Relaxed structures: Nb3Ru4Cu

In Nb3Ru4Cu, every Cu atom was replaced by Ti, Ni, Ag or Pt. Each began in the structure of Nb3Ru4Cu, and the atoms and the lattice relaxed within its symmetry.

Nb3Ru4Cu (I4/mmm), relaxed in PBEsol:
{"group": "I4/mmm", "cell": {"a": 4.393, "c": 12.228}, "sites": [["Cu", "2b", 0, 0, 0.5], ["Nb", "2a", 0, 0, 0], ["Nb", "4e", 0, 0, 0.2588], ["Ru", "8g", 0, 0.5, 0.1261]]}

Nb3Ru4Ag (I4/mmm), relaxed in PBEsol:
{"group": "I4/mmm", "cell": {"a": 4.427, "c": 12.509}, "sites": [["Ag", "2b", 0, 0, 0.5], ["Nb", "2a", 0, 0, 0], ["Nb", "4e", 0, 0, 0.2576], ["Ru", "8g", 0, 0.5, 0.1311]]}

Nb3Ru4Ti (I4/mmm), held on the lattice of Nb3Ru4Cu, relaxed in PBEsol:
{"group": "I4/mmm", "cell": {"a": 4.393, "c": 12.228}, "sites": [["Nb", "2a", 0, 0, 0], ["Nb", "4e", 0, 0, 0.2514], ["Ru", "8g", 0, 0.5, 0.1209], ["Ti", "2b", 0, 0, 0.5]]}
